Relaxed crystal structures

AlTiO3 (C2), relaxed in r2SCAN+U:
{"group": "C2", "cell": {"a": 8.752, "b": 4.972, "c": 5.269, "beta": 122.73}, "sites": [["Al", "4c", 0.1042, 0, 0.3074], ["Ti", "4c", 0.102, 0.5029, 0.8047], ["O", "2a", 0, 0.2783, 0], ["O", "2b", 0, 0.1754, 0.5], ["O", "4c", 0.142, 0.8504, 0.9947], ["O", "4c", 0.167, 0.6624, 0.5003]]}

Pt2TiO6 (Pnma), relaxed in r2SCAN+U:
{"group": "Pnma", "cell": {"a": 9.586, "b": 9.221, "c": 4.725}, "sites": [["Ti", "4c", 0.861, 0.25, 0.9269], ["Pt", "8d", 0.8654, 0.5819, 0.9358], ["O", "4c", 0.2398, 0.25, 0.8952], ["O", "8d", 0.2293, 0.5929, 0.8857], ["O", "4c", 0.0248, 0.25, 0.2147], ["O", "8d", 0.0199, 0.583, 0.2214]]}
